Relaxed structures from a DFT study of Ti at the Σ7 (321)[-111] symmetric tilt grain boundary in fcc Ir

They can include metastable forms and reference structures, such as a clean host or a free molecule. Learned potentials proposed many of the starting structures, and made any amorphous part.

A periodic cell (Ir143Ti), relaxed in r2SCAN with the first 24 atoms held:
144
Lattice="8.8796 -4.1531 0 2.2199 8.3061 0 0 0 25.2326" pbc="T T T"
Ir 6.044 -2.515 0.535
Ir 3.824 1.638 0.535
Ir 1.605 5.791 0.535
Ir 3.997 -0.877 0.887
Ir 1.778 3.276 0.887
Ir 8.437 3.276 0.887
Ir 1.645 0.376 1.403
Ir 8.305 0.376 1.403
Ir 6.084 4.529 1.403
Ir 8.294 -2.226 1.959
Ir 6.074 1.927 1.959
Ir 3.854 6.08 1.959
Ir 4.964 -2.226 23.273
Ir 2.744 1.927 23.273
Ir 9.404 1.927 23.273
Ir 4.974 0.376 23.83
Ir 2.755 4.529 23.83
Ir 9.414 4.529 23.83
Ir 7.328 -0.877 24.346
Ir 5.107 3.276 24.346
Ir 2.888 7.429 24.346
Ir 0.495 1.638 24.697
Ir 7.154 1.638 24.697
Ir 4.934 5.791 24.697
Ir 6.111 -0.74 2.471
Ir 3.892 3.416 2.476
Ir 10.55 3.414 2.471
Ir 3.879 0.735 2.977
Ir 1.661 4.884 2.977
Ir 8.322 4.885 2.976
Ir 1.659 2.216 3.471
Ir 8.32 2.215 3.471
Ir 6.1 6.371 3.468
Ir 1.675 -0.439 3.996
Ir 8.332 -0.445 3.998
Ir 6.116 3.708 3.997
Ir 8.333 -3.116 4.509
Ir 6.11 1.035 4.506
Ir 3.896 5.193 4.51
Ir 6.121 -1.638 5.039
Ir 3.899 2.512 5.046
Ir 10.561 2.518 5.042
Ir 1.681 3.999 5.528
Ir 8.341 3.988 5.545
Ir 3.895 -0.159 5.552
Ir 1.667 1.328 6.044
Ir 8.329 1.323 6.035
Ir 6.115 5.482 6.03
Ir 8.349 -1.333 6.589
Ir 6.125 2.823 6.584
Ir 3.906 6.957 6.563
Ir 6.117 0.156 7.068
Ir 3.892 4.303 7.069
Ir 10.561 4.315 7.067
Ir 6.1 -2.524 7.561
Ir 3.887 1.638 7.582
Ir 1.68 5.782 7.572
Ir 3.903 -1.03 8.116
Ir 1.692 3.102 8.128
Ir 8.35 3.115 8.11
Ir 8.351 0.433 8.623
Ir 1.684 0.459 8.64
Ir 6.137 4.612 8.608
Ir 6.13 1.932 9.147
Ir 3.91 6.081 9.137
Ir 8.38 -2.216 9.172
Ir 6.165 -0.749 9.636
Ir 3.913 3.417 9.64
Ir 10.584 3.44 9.633
Ir 3.9 0.755 10.124
Ir 1.671 4.894 10.132
Ir 8.344 4.897 10.136
Ir 6.151 6.387 10.649
Ir 8.369 2.228 10.654
Ti 1.729 2.191 10.798
Ir 1.683 -0.402 11.178
Ir 8.379 -0.371 11.207
Ir 6.148 3.791 11.195
Ir 8.219 -3.283 11.724
Ir 6.001 0.859 11.726
Ir 3.749 4.981 11.743
Ir 6.18 -1.645 12.078
Ir 4.012 2.505 12.101
Ir 10.613 2.51 12.083
Ir 7.26 2.514 13.148
Ir 5.042 6.656 13.139
Ir 9.436 -1.622 13.183
Ir 2.604 0.879 13.444
Ir 9.308 0.888 13.519
Ir 7.096 5.033 13.499
Ir 4.994 -0.369 14.003
Ir 2.774 3.761 14.003
Ir 9.448 3.767 14.027
Ir 7.2 -1.934 14.592
Ir 5.018 2.222 14.596
Ir 2.789 6.376 14.57
Ir 0.528 0.746 15.093
Ir 7.192 0.739 15.092
Ir 4.975 4.894 15.084
Ir 2.761 -0.725 15.574
Ir 9.427 -0.73 15.611
Ir 7.211 3.42 15.589
Ir 4.976 -2.216 16.094
Ir 2.769 1.935 16.08
Ir 9.429 1.935 16.098
Ir 4.973 0.442 16.614
Ir 2.76 4.595 16.611
Ir 9.414 4.597 16.621
Ir 7.198 -1.036 17.127
Ir 4.984 3.118 17.124
Ir 2.764 7.266 17.124
Ir 0.537 1.637 17.661
Ir 7.197 1.638 17.661
Ir 4.976 5.793 17.656
Ir 2.758 0.159 18.163
Ir 9.42 0.161 18.173
Ir 7.199 4.314 18.166
Ir 2.774 2.825 18.65
Ir 4.991 -1.327 18.653
Ir 9.432 2.826 18.657
Ir 7.195 -2.824 19.2
Ir 4.976 1.328 19.196
Ir 2.756 5.481 19.198
Ir 0.55 -0.159 19.683
Ir 7.209 -0.159 19.686
Ir 4.989 3.996 19.681
Ir 9.432 -1.638 20.191
Ir 7.212 2.517 20.19
Ir 4.992 6.669 20.188
Ir 2.766 1.038 20.726
Ir 9.425 1.037 20.73
Ir 7.205 5.191 20.728
Ir 4.991 -0.443 21.234
Ir 2.772 3.709 21.232
Ir 9.432 3.709 21.236
Ir 7.202 -1.935 21.761
Ir 4.982 2.218 21.759
Ir 2.761 6.37 21.76
Ir 0.543 0.732 22.258
Ir 7.202 0.733 22.259
Ir 4.981 4.887 22.257
Ir 2.776 -0.742 22.759
Ir 9.436 -0.742 22.761
Ir 7.215 3.412 22.76

A periodic cell (Ir143Ti), relaxed in r2SCAN with the first 24 atoms held:
144
Lattice="8.8796 -4.1531 0 2.2199 8.3061 0 0 0 25.2326" pbc="T T T"
Ir 6.044 -2.515 0.535
Ir 3.824 1.638 0.535
Ir 1.605 5.791 0.535
Ir 3.997 -0.877 0.887
Ir 1.778 3.276 0.887
Ir 8.437 3.276 0.887
Ir 1.645 0.376 1.403
Ir 8.305 0.376 1.403
Ir 6.084 4.529 1.403
Ir 8.294 -2.226 1.959
Ir 6.074 1.927 1.959
Ir 3.854 6.08 1.959
Ir 4.964 -2.226 23.273
Ir 2.744 1.927 23.273
Ir 9.404 1.927 23.273
Ir 4.974 0.376 23.83
Ir 2.755 4.529 23.83
Ir 9.414 4.529 23.83
Ir 7.328 -0.877 24.346
Ir 5.107 3.276 24.346
Ir 2.888 7.429 24.346
Ir 0.495 1.638 24.697
Ir 7.154 1.638 24.697
Ir 4.934 5.791 24.697
Ir 6.106 -0.742 2.474
Ir 3.888 3.41 2.472
Ir 10.547 3.416 2.47
Ir 3.878 0.731 2.977
Ir 1.667 4.888 2.978
Ir 8.32 4.888 2.979
Ir 1.654 2.216 3.477
Ir 8.315 2.219 3.469
Ir 6.095 6.371 3.471
Ir 1.665 -0.44 4.002
Ir 8.335 -0.432 3.972
Ir 6.112 3.706 3.997
Ir 8.32 -3.114 4.51
Ir 6.105 1.033 4.511
Ir 3.886 5.187 4.504
Ir 6.109 -1.641 5.048
Ir 3.89 2.512 5.05
Ir 10.548 2.497 5.03
Ir 8.333 3.994 5.549
Ir 3.891 -0.162 5.557
Ir 1.667 3.986 5.556
Ir 1.649 1.329 6.044
Ir 8.321 1.325 6.039
Ir 6.078 5.476 6.024
Ir 8.331 -1.335 6.6
Ir 6.121 2.825 6.587
Ir 3.892 6.979 6.583
Ir 6.11 0.153 7.073
Ir 3.896 4.322 7.063
Ir 10.545 4.321 7.071
Ir 6.119 -2.516 7.589
Ir 3.88 1.633 7.58
Ir 1.657 5.788 7.575
Ir 3.908 -1.048 8.112
Ir 1.65 3.106 8.12
Ir 8.333 3.142 8.111
Ir 1.649 0.444 8.619
Ir 8.325 0.439 8.622
Ir 6.107 4.599 8.621
Ir 3.895 6.088 9.143
Ti 8.329 -2.218 9.152
Ir 6.113 1.937 9.15
Ir 6.132 -0.742 9.649
Ir 3.89 3.423 9.638
Ir 10.548 3.424 9.629
Ir 3.864 0.759 10.143
Ir 8.333 4.899 10.144
Ir 1.655 4.87 10.159
Ir 1.684 2.222 10.664
Ir 8.36 2.228 10.655
Ir 6.139 6.378 10.656
Ir 1.688 -0.376 11.205
Ir 8.338 -0.387 11.201
Ir 6.118 3.77 11.219
Ir 8.268 -3.242 11.707
Ir 5.976 0.863 11.743
Ir 3.769 5.031 11.727
Ir 6.178 -1.647 12.084
Ir 3.962 2.523 12.09
Ir 10.606 2.528 12.072
Ir 7.285 2.505 13.143
Ir 5.061 6.668 13.148
Ir 9.508 -1.618 13.158
Ir 2.668 0.879 13.499
Ir 9.355 0.907 13.537
Ir 7.105 5.022 13.5
Ir 5.021 -0.379 14.019
Ir 2.806 3.775 14.027
Ir 9.454 3.76 14.029
Ir 7.254 -1.929 14.572
Ir 5.033 2.223 14.573
Ir 2.81 6.381 14.569
Ir 0.554 0.743 15.085
Ir 7.22 0.738 15.087
Ir 4.998 4.896 15.091
Ir 2.787 -0.734 15.589
Ir 9.45 -0.739 15.6
Ir 7.224 3.418 15.591
Ir 5.009 -2.219 16.089
Ir 2.789 1.933 16.089
Ir 9.447 1.934 16.096
Ir 4.998 0.443 16.614
Ir 2.779 4.596 16.617
Ir 9.435 4.598 16.614
Ir 7.221 -1.04 17.122
Ir 5.001 3.113 17.121
Ir 2.783 7.269 17.12
Ir 0.553 1.637 17.662
Ir 7.213 1.636 17.661
Ir 4.994 5.79 17.66
Ir 2.774 0.158 18.165
Ir 9.435 0.162 18.169
Ir 7.214 4.311 18.166
Ir 9.447 2.825 18.65
Ir 5.007 -1.329 18.651
Ir 2.787 2.823 18.651
Ir 7.209 -2.826 19.198
Ir 4.989 1.327 19.197
Ir 2.77 5.481 19.198
Ir 0.561 -0.161 19.682
Ir 7.222 -0.16 19.683
Ir 5.001 3.993 19.682
Ir 9.443 -1.639 20.19
Ir 7.223 2.515 20.19
Ir 5.003 6.667 20.19
Ir 2.775 1.037 20.726
Ir 9.435 1.038 20.727
Ir 7.215 5.19 20.727
Ir 4.999 -0.444 21.234
Ir 2.78 3.708 21.234
Ir 9.439 3.709 21.236
Ir 7.207 -1.936 21.761
Ir 4.987 2.217 21.76
Ir 2.767 6.37 21.761
Ir 0.549 0.732 22.257
Ir 7.207 0.733 22.257
Ir 4.987 4.886 22.257
Ir 2.779 -0.741 22.76
Ir 9.439 -0.743 22.759
Ir 7.219 3.412 22.76

A periodic cell (Ir143Ti), relaxed in r2SCAN with the first 24 atoms held:
144
Lattice="8.8796 -4.1531 0 2.2199 8.3061 0 0 0 25.2326" pbc="T T T"
Ir 6.044 -2.515 0.535
Ir 3.824 1.638 0.535
Ir 1.605 5.791 0.535
Ir 3.997 -0.877 0.887
Ir 1.778 3.276 0.887
Ir 8.437 3.276 0.887
Ir 1.645 0.376 1.403
Ir 8.305 0.376 1.403
Ir 6.084 4.529 1.403
Ir 8.294 -2.226 1.959
Ir 6.074 1.927 1.959
Ir 3.854 6.08 1.959
Ir 4.964 -2.226 23.273
Ir 2.744 1.927 23.273
Ir 9.404 1.927 23.273
Ir 4.974 0.376 23.83
Ir 2.755 4.529 23.83
Ir 9.414 4.529 23.83
Ir 7.328 -0.877 24.346
Ir 5.107 3.276 24.346
Ir 2.888 7.429 24.346
Ir 0.495 1.638 24.697
Ir 7.154 1.638 24.697
Ir 4.934 5.791 24.697
Ir 6.108 -0.738 2.47
Ir 3.888 3.416 2.471
Ir 10.547 3.414 2.47
Ir 3.876 0.734 2.975
Ir 1.657 4.886 2.977
Ir 8.314 4.888 2.974
Ir 1.656 2.22 3.471
Ir 8.316 2.221 3.47
Ir 6.096 6.377 3.478
Ir 1.665 -0.442 4
Ir 8.329 -0.439 3.995
Ir 6.106 3.716 3.999
Ir 8.322 -3.112 4.501
Ir 6.102 1.042 4.503
Ir 3.883 5.192 4.509
Ir 6.112 -1.635 5.042
Ir 3.891 2.522 5.04
Ir 10.549 2.519 5.039
Ir 8.329 3.997 5.547
Ir 3.894 -0.15 5.557
Ir 1.672 3.997 5.556
Ir 1.657 1.335 6.035
Ir 8.318 1.333 6.029
Ir 6.096 5.486 6.04
Ir 8.336 -1.327 6.574
Ir 6.112 2.831 6.582
Ir 3.897 6.989 6.571
Ir 6.107 0.165 7.064
Ir 3.88 4.32 7.078
Ir 10.544 4.318 7.06
Ir 6.1 -2.513 7.572
Ir 3.875 1.629 7.563
Ir 1.665 5.796 7.57
Ir 3.888 -1.04 8.117
Ir 1.677 3.129 8.121
Ir 8.328 3.12 8.107
Ir 8.306 0.446 8.597
Ir 1.669 0.456 8.622
Ir 6.094 4.598 8.63
Ir 8.344 -2.211 9.137
Ir 6.105 1.943 9.139
Ir 3.907 6.095 9.17
Ir 6.128 -0.721 9.631
Ir 10.563 3.423 9.632
Ir 3.896 3.458 9.683
Ir 3.886 0.752 10.14
Ir 1.673 4.92 10.138
Ir 8.323 4.904 10.138
Ir 8.354 2.227 10.64
Ir 1.719 2.254 10.683
Ir 6.133 6.371 10.662
Ir 1.685 -0.374 11.207
Ir 8.364 -0.375 11.205
Ir 6.122 3.776 11.199
Ir 8.227 -3.24 11.702
Ir 6.019 0.885 11.709
Ti 3.673 5.006 11.893
Ir 6.174 -1.63 12.072
Ir 3.961 2.491 12.105
Ir 10.567 2.553 12.056
Ir 7.289 2.515 13.145
Ir 5.087 6.678 13.118
Ir 9.486 -1.632 13.158
Ir 2.649 0.88 13.531
Ir 9.359 0.888 13.519
Ir 7.11 5.031 13.491
Ir 5.04 -0.365 14.013
Ir 9.457 3.775 14.033
Ir 2.78 3.697 14.082
Ir 2.807 6.348 14.51
Ir 7.243 -1.932 14.572
Ir 5.031 2.219 14.574
Ir 0.55 0.73 15.097
Ir 7.223 0.736 15.082
Ir 4.986 4.891 15.059
Ir 9.44 -0.75 15.605
Ir 2.781 -0.744 15.589
Ir 7.222 3.42 15.586
Ir 4.999 -2.223 16.087
Ir 2.782 1.902 16.13
Ir 9.447 1.928 16.084
Ir 4.998 0.437 16.613
Ir 2.776 4.591 16.613
Ir 9.432 4.591 16.619
Ir 7.213 -1.046 17.124
Ir 4.999 3.115 17.12
Ir 2.78 7.254 17.12
Ir 0.549 1.627 17.666
Ir 7.211 1.634 17.655
Ir 4.986 5.783 17.654
Ir 2.773 0.147 18.172
Ir 9.432 0.156 18.166
Ir 7.209 4.308 18.165
Ir 9.443 2.818 18.648
Ir 5.003 -1.334 18.651
Ir 2.784 2.823 18.658
Ir 7.206 -2.83 19.198
Ir 4.99 1.325 19.196
Ir 2.767 5.477 19.2
Ir 0.559 -0.167 19.684
Ir 7.219 -0.162 19.681
Ir 4.998 3.99 19.685
Ir 9.439 -1.64 20.192
Ir 7.221 2.513 20.187
Ir 5.001 6.662 20.189
Ir 2.774 1.034 20.725
Ir 9.433 1.035 20.727
Ir 7.211 5.188 20.727
Ir 4.998 -0.446 21.234
Ir 2.777 3.707 21.238
Ir 9.437 3.706 21.235
Ir 7.206 -1.937 21.76
Ir 4.986 2.215 21.761
Ir 2.765 6.368 21.762
Ir 0.547 0.731 22.255
Ir 7.206 0.732 22.256
Ir 4.986 4.883 22.258
Ir 2.779 -0.744 22.758
Ir 9.438 -0.742 22.76
Ir 7.218 3.41 22.759

A periodic cell (Ir143Ti), relaxed in r2SCAN with the first 24 atoms held:
144
Lattice="8.8796 -4.1531 0 2.2199 8.3061 0 0 0 25.2326" pbc="T T T"
Ir 6.044 -2.515 0.535
Ir 3.824 1.638 0.535
Ir 1.605 5.791 0.535
Ir 3.997 -0.877 0.887
Ir 1.778 3.276 0.887
Ir 8.437 3.276 0.887
Ir 1.645 0.376 1.403
Ir 8.305 0.376 1.403
Ir 6.084 4.529 1.403
Ir 8.294 -2.226 1.959
Ir 6.074 1.927 1.959
Ir 3.854 6.08 1.959
Ir 4.964 -2.226 23.273
Ir 2.744 1.927 23.273
Ir 9.404 1.927 23.273
Ir 4.974 0.376 23.83
Ir 2.755 4.529 23.83
Ir 9.414 4.529 23.83
Ir 7.328 -0.877 24.346
Ir 5.107 3.276 24.346
Ir 2.888 7.429 24.346
Ir 0.495 1.638 24.697
Ir 7.154 1.638 24.697
Ir 4.934 5.791 24.697
Ir 6.107 -0.742 2.471
Ir 3.89 3.414 2.47
Ir 10.548 3.413 2.472
Ir 3.879 0.73 2.976
Ir 1.658 4.889 2.975
Ir 8.316 4.885 2.976
Ir 1.661 2.221 3.475
Ir 8.318 2.219 3.477
Ir 6.097 6.37 3.475
Ir 1.669 -0.443 4.002
Ir 8.33 -0.443 3.999
Ir 6.108 3.711 3.997
Ir 8.327 -3.112 4.492
Ir 6.106 1.032 4.503
Ir 3.883 5.193 4.509
Ir 6.116 -1.641 5.049
Ir 3.899 2.516 5.042
Ir 10.551 2.517 5.047
Ir 1.67 3.979 5.54
Ir 3.893 -0.162 5.555
Ir 8.333 3.994 5.554
Ir 1.659 1.328 6.034
Ir 8.323 1.331 6.036
Ir 6.1 5.48 6.041
Ir 8.341 -1.328 6.59
Ir 6.101 2.818 6.566
Ir 3.891 6.981 6.59
Ir 6.113 0.158 7.07
Ir 3.883 4.317 7.066
Ir 10.547 4.307 7.089
Ir 6.112 -2.524 7.582
Ir 3.895 1.647 7.568
Ir 1.664 5.798 7.587
Ir 3.892 -1.041 8.117
Ir 1.67 3.113 8.111
Ir 8.336 3.115 8.127
Ir 1.659 0.438 8.62
Ir 8.334 0.479 8.62
Ir 6.128 4.583 8.615
Ir 6.124 1.937 9.146
Ir 3.88 6.096 9.139
Ir 8.341 -2.23 9.159
Ir 3.902 3.423 9.634
Ir 6.123 -0.731 9.653
Ti 10.576 3.429 9.677
Ir 3.891 0.751 10.13
Ir 1.666 4.909 10.136
Ir 8.332 4.901 10.129
Ir 1.696 2.209 10.655
Ir 8.378 2.226 10.655
Ir 6.114 6.389 10.669
Ir 1.709 -0.366 11.197
Ir 8.343 -0.376 11.209
Ir 6.136 3.776 11.201
Ir 3.778 5.038 11.709
Ir 8.192 -3.316 11.753
Ir 5.955 0.841 11.768
Ir 6.164 -1.658 12.086
Ir 3.945 2.52 12.076
Ir 10.635 2.493 12.098
Ir 9.506 -1.648 13.136
Ir 7.268 2.507 13.139
Ir 5.043 6.668 13.16
Ir 2.667 0.883 13.514
Ir 9.29 0.859 13.486
Ir 7.085 5.02 13.498
Ir 5.008 -0.388 14.025
Ir 2.789 3.786 14.013
Ir 9.447 3.768 14.014
Ir 7.245 -1.931 14.571
Ir 5.016 2.221 14.567
Ir 2.81 6.384 14.599
Ir 0.548 0.742 15.081
Ir 7.202 0.74 15.092
Ir 4.983 4.886 15.091
Ir 2.782 -0.733 15.596
Ir 9.437 -0.731 15.582
Ir 7.22 3.416 15.586
Ir 5.002 -2.223 16.087
Ir 2.778 1.938 16.093
Ir 9.44 1.932 16.087
Ir 4.987 0.44 16.615
Ir 2.766 4.596 16.614
Ir 9.428 4.594 16.61
Ir 7.214 -1.039 17.122
Ir 4.994 3.112 17.119
Ir 2.773 7.27 17.125
Ir 0.546 1.637 17.656
Ir 7.206 1.636 17.658
Ir 4.987 5.788 17.66
Ir 2.767 0.159 18.168
Ir 9.426 0.157 18.165
Ir 7.208 4.308 18.164
Ir 5 -1.331 18.65
Ir 2.781 2.824 18.651
Ir 9.44 2.825 18.651
Ir 7.204 -2.826 19.195
Ir 4.984 1.326 19.197
Ir 2.763 5.481 19.197
Ir 0.556 -0.159 19.683
Ir 7.216 -0.161 19.683
Ir 4.996 3.992 19.682
Ir 9.439 -1.639 20.187
Ir 7.218 2.514 20.189
Ir 4.998 6.667 20.189
Ir 2.771 1.037 20.728
Ir 9.431 1.037 20.726
Ir 7.211 5.19 20.725
Ir 4.996 -0.445 21.234
Ir 2.776 3.709 21.234
Ir 9.435 3.708 21.233
Ir 7.204 -1.937 21.759
Ir 4.985 2.217 21.76
Ir 2.765 6.37 21.759
Ir 0.545 0.733 22.257
Ir 7.206 0.732 22.257
Ir 4.987 4.885 22.256
Ir 2.777 -0.742 22.759
Ir 9.437 -0.742 22.759
Ir 7.217 3.411 22.76

A periodic cell (Ir143Ti), relaxed in r2SCAN with the first 24 atoms held:
144
Lattice="8.8796 -4.1531 0 2.2199 8.3061 0 0 0 25.2326" pbc="T T T"
Ir 6.044 -2.515 0.535
Ir 3.824 1.638 0.535
Ir 1.605 5.791 0.535
Ir 3.997 -0.877 0.887
Ir 1.778 3.276 0.887
Ir 8.437 3.276 0.887
Ir 1.645 0.376 1.403
Ir 8.305 0.376 1.403
Ir 6.084 4.529 1.403
Ir 8.294 -2.226 1.959
Ir 6.074 1.927 1.959
Ir 3.854 6.08 1.959
Ir 4.964 -2.226 23.273
Ir 2.744 1.927 23.273
Ir 9.404 1.927 23.273
Ir 4.974 0.376 23.83
Ir 2.755 4.529 23.83
Ir 9.414 4.529 23.83
Ir 7.328 -0.877 24.346
Ir 5.107 3.276 24.346
Ir 2.888 7.429 24.346
Ir 0.495 1.638 24.697
Ir 7.154 1.638 24.697
Ir 4.934 5.791 24.697
Ir 6.109 -0.742 2.47
Ir 3.888 3.411 2.474
Ir 10.547 3.409 2.478
Ir 3.877 0.73 2.975
Ir 1.657 4.88 2.976
Ir 8.314 4.884 2.977
Ir 1.656 2.216 3.469
Ir 8.313 2.214 3.472
Ir 6.096 6.367 3.475
Ir 1.675 -0.441 4.002
Ir 8.33 -0.444 4.002
Ir 6.109 3.706 4
Ir 8.323 -3.117 4.505
Ir 6.102 1.034 4.503
Ir 3.881 5.186 4.51
Ir 6.113 -1.646 5.041
Ir 3.889 2.513 5.047
Ir 10.554 2.52 5.017
Ir 3.896 -0.165 5.552
Ir 1.668 3.99 5.558
Ir 8.333 3.982 5.555
Ir 1.655 1.314 6.03
Ir 8.318 1.32 6.043
Ir 6.095 5.472 6.039
Ir 8.339 -1.334 6.579
Ir 6.117 2.814 6.59
Ir 3.893 6.966 6.589
Ir 6.092 0.146 7.061
Ir 3.878 4.301 7.072
Ir 10.548 4.303 7.072
Ir 6.105 -2.525 7.575
Ir 3.877 1.629 7.573
Ir 1.662 5.779 7.585
Ir 3.903 -1.036 8.104
Ir 1.67 3.135 8.137
Ir 8.34 3.098 8.122
Ir 1.667 0.437 8.616
Ir 8.343 0.446 8.632
Ir 6.105 4.582 8.623
Ir 8.336 -2.204 9.134
Ir 6.134 1.917 9.148
Ir 3.878 6.062 9.129
Ir 6.117 -0.736 9.644
Ir 3.881 3.413 9.646
Ir 10.562 3.381 9.649
Ir 3.884 0.737 10.137
Ir 8.324 4.884 10.136
Ti 1.675 4.888 10.246
Ir 1.673 2.202 10.665
Ir 8.365 2.215 10.668
Ir 6.13 6.365 10.658
Ir 1.697 -0.438 11.192
Ir 8.347 -0.404 11.203
Ir 6.121 3.771 11.21
Ir 8.221 -3.254 11.7
Ir 5.987 0.858 11.732
Ir 3.798 5.032 11.729
Ir 6.158 -1.661 12.086
Ir 3.941 2.515 12.073
Ir 10.646 2.552 12.113
Ir 7.277 2.516 13.144
Ir 9.504 -1.645 13.155
Ir 5.063 6.693 13.164
Ir 2.669 0.894 13.517
Ir 9.323 0.871 13.464
Ir 7.088 5.028 13.498
Ir 5.021 -0.368 14.022
Ir 2.797 3.787 14.015
Ir 9.437 3.786 14.035
Ir 7.249 -1.92 14.575
Ir 5.026 2.232 14.568
Ir 2.815 6.389 14.582
Ir 0.548 0.745 15.087
Ir 7.217 0.748 15.083
Ir 4.988 4.903 15.091
Ir 2.784 -0.724 15.6
Ir 9.442 -0.719 15.584
Ir 7.217 3.428 15.588
Ir 5.004 -2.212 16.089
Ir 2.784 1.942 16.09
Ir 9.445 1.942 16.081
Ir 4.995 0.45 16.615
Ir 2.769 4.6 16.614
Ir 9.433 4.603 16.616
Ir 7.218 -1.03 17.12
Ir 4.997 3.12 17.121
Ir 2.777 7.273 17.124
Ir 0.55 1.645 17.658
Ir 7.211 1.643 17.657
Ir 4.989 5.796 17.662
Ir 2.773 0.164 18.167
Ir 9.43 0.165 18.166
Ir 7.211 4.316 18.165
Ir 9.444 2.829 18.649
Ir 5.005 -1.324 18.651
Ir 2.783 2.829 18.651
Ir 7.206 -2.821 19.197
Ir 4.987 1.333 19.198
Ir 2.766 5.484 19.198
Ir 0.559 -0.155 19.683
Ir 7.219 -0.156 19.682
Ir 4.998 3.996 19.683
Ir 9.44 -1.635 20.189
Ir 7.22 2.518 20.189
Ir 5 6.672 20.19
Ir 2.773 1.041 20.727
Ir 9.433 1.04 20.726
Ir 7.213 5.194 20.726
Ir 4.997 -0.442 21.234
Ir 2.777 3.712 21.235
Ir 9.437 3.711 21.232
Ir 7.206 -1.933 21.761
Ir 4.986 2.219 21.76
Ir 2.766 6.373 21.761
Ir 0.546 0.735 22.257
Ir 7.207 0.734 22.257
Ir 4.987 4.888 22.256
Ir 2.778 -0.74 22.76
Ir 9.438 -0.74 22.76
Ir 7.218 3.412 22.759

A periodic cell (Ir143Ti), relaxed in r2SCAN with the first 24 atoms held:
144
Lattice="8.8796 -4.1531 0 2.2199 8.3061 0 0 0 25.2326" pbc="T T T"
Ir 6.044 -2.515 0.535
Ir 3.824 1.638 0.535
Ir 1.605 5.791 0.535
Ir 3.997 -0.877 0.887
Ir 1.778 3.276 0.887
Ir 8.437 3.276 0.887
Ir 1.645 0.376 1.403
Ir 8.305 0.376 1.403
Ir 6.084 4.529 1.403
Ir 8.294 -2.226 1.959
Ir 6.074 1.927 1.959
Ir 3.854 6.08 1.959
Ir 4.964 -2.226 23.273
Ir 2.744 1.927 23.273
Ir 9.404 1.927 23.273
Ir 4.974 0.376 23.83
Ir 2.755 4.529 23.83
Ir 9.414 4.529 23.83
Ir 7.328 -0.877 24.346
Ir 5.107 3.276 24.346
Ir 2.888 7.429 24.346
Ir 0.495 1.638 24.697
Ir 7.154 1.638 24.697
Ir 4.934 5.791 24.697
Ir 6.106 -0.741 2.472
Ir 3.885 3.414 2.472
Ir 10.547 3.414 2.472
Ir 3.876 0.735 2.975
Ir 1.654 4.888 2.979
Ir 8.314 4.886 2.976
Ir 1.652 2.22 3.473
Ir 8.311 2.217 3.471
Ir 6.093 6.372 3.472
Ir 1.663 -0.44 3.996
Ir 8.322 -0.442 3.997
Ir 6.101 3.712 3.996
Ir 8.317 -3.11 4.501
Ir 6.094 1.038 4.506
Ir 3.878 5.191 4.505
Ir 6.106 -1.634 5.047
Ir 3.885 2.518 5.044
Ir 10.55 2.52 5.045
Ir 3.882 -0.157 5.544
Ir 8.321 3.996 5.545
Ir 1.66 3.996 5.554
Ir 1.646 1.333 6.038
Ir 8.313 1.337 6.012
Ir 6.092 5.479 6.034
Ir 8.326 -1.326 6.59
Ir 6.112 2.823 6.585
Ir 3.89 6.982 6.58
Ir 6.098 0.164 7.069
Ir 3.876 4.314 7.068
Ir 10.533 4.302 7.053
Ir 6.097 -2.509 7.572
Ir 3.871 1.639 7.574
Ir 1.65 5.793 7.577
Ir 3.859 -1.04 8.097
Ir 1.653 3.121 8.121
Ir 8.325 3.117 8.11
Ir 8.306 0.44 8.637
Ir 1.645 0.452 8.62
Ir 6.098 4.601 8.62
Ir 6.106 1.931 9.147
Ir 3.894 6.101 9.135
Ir 8.321 -2.198 9.163
Ir 6.109 -0.728 9.641
Ir 3.884 3.422 9.643
Ir 10.538 3.425 9.642
Ir 3.878 0.739 10.132
Ir 1.639 4.893 10.139
Ir 8.321 4.934 10.138
Ir 1.664 2.242 10.667
Ir 8.333 2.219 10.66
Ir 6.119 6.383 10.655
Ir 1.687 -0.374 11.216
Ir 6.126 3.773 11.221
Ti 8.356 -0.362 11.27
Ir 8.213 -3.256 11.731
Ir 5.968 0.893 11.718
Ir 3.762 5.04 11.723
Ir 6.157 -1.631 12.076
Ir 3.928 2.535 12.08
Ir 10.601 2.515 12.066
Ir 7.31 2.483 13.147
Ir 5.075 6.654 13.148
Ir 9.525 -1.601 13.155
Ir 2.676 0.862 13.486
Ir 7.119 5.003 13.506
Ir 9.396 0.93 13.593
Ir 5.029 -0.379 14.02
Ir 2.815 3.772 14.038
Ir 9.474 3.764 14.021
Ir 7.268 -1.924 14.557
Ir 5.047 2.218 14.568
Ir 2.821 6.379 14.569
Ir 0.566 0.729 15.092
Ir 7.234 0.733 15.094
Ir 5.013 4.893 15.095
Ir 2.801 -0.735 15.589
Ir 9.457 -0.743 15.605
Ir 7.236 3.413 15.595
Ir 5.022 -2.222 16.087
Ir 2.798 1.928 16.084
Ir 9.455 1.935 16.132
Ir 5.008 0.44 16.619
Ir 2.792 4.592 16.62
Ir 9.446 4.598 16.612
Ir 7.232 -1.046 17.12
Ir 5.009 3.108 17.12
Ir 2.793 7.266 17.123
Ir 0.562 1.63 17.666
Ir 7.22 1.634 17.662
Ir 5.003 5.788 17.661
Ir 2.783 0.155 18.167
Ir 9.441 0.156 18.179
Ir 7.22 4.31 18.168
Ir 5.015 -1.332 18.652
Ir 2.794 2.821 18.652
Ir 9.453 2.825 18.657
Ir 7.216 -2.829 19.199
Ir 4.996 1.325 19.2
Ir 2.779 5.481 19.199
Ir 0.567 -0.164 19.686
Ir 7.226 -0.163 19.685
Ir 5.006 3.992 19.682
Ir 9.448 -1.641 20.192
Ir 7.228 2.514 20.191
Ir 5.009 6.667 20.191
Ir 2.779 1.036 20.728
Ir 9.441 1.037 20.731
Ir 7.219 5.189 20.727
Ir 5.003 -0.446 21.235
Ir 2.784 3.706 21.234
Ir 9.443 3.708 21.238
Ir 7.21 -1.937 21.761
Ir 4.991 2.217 21.76
Ir 2.771 6.37 21.763
Ir 0.551 0.732 22.257
Ir 7.21 0.732 22.257
Ir 4.989 4.885 22.257
Ir 2.781 -0.742 22.761
Ir 9.441 -0.743 22.76
Ir 7.221 3.412 22.761
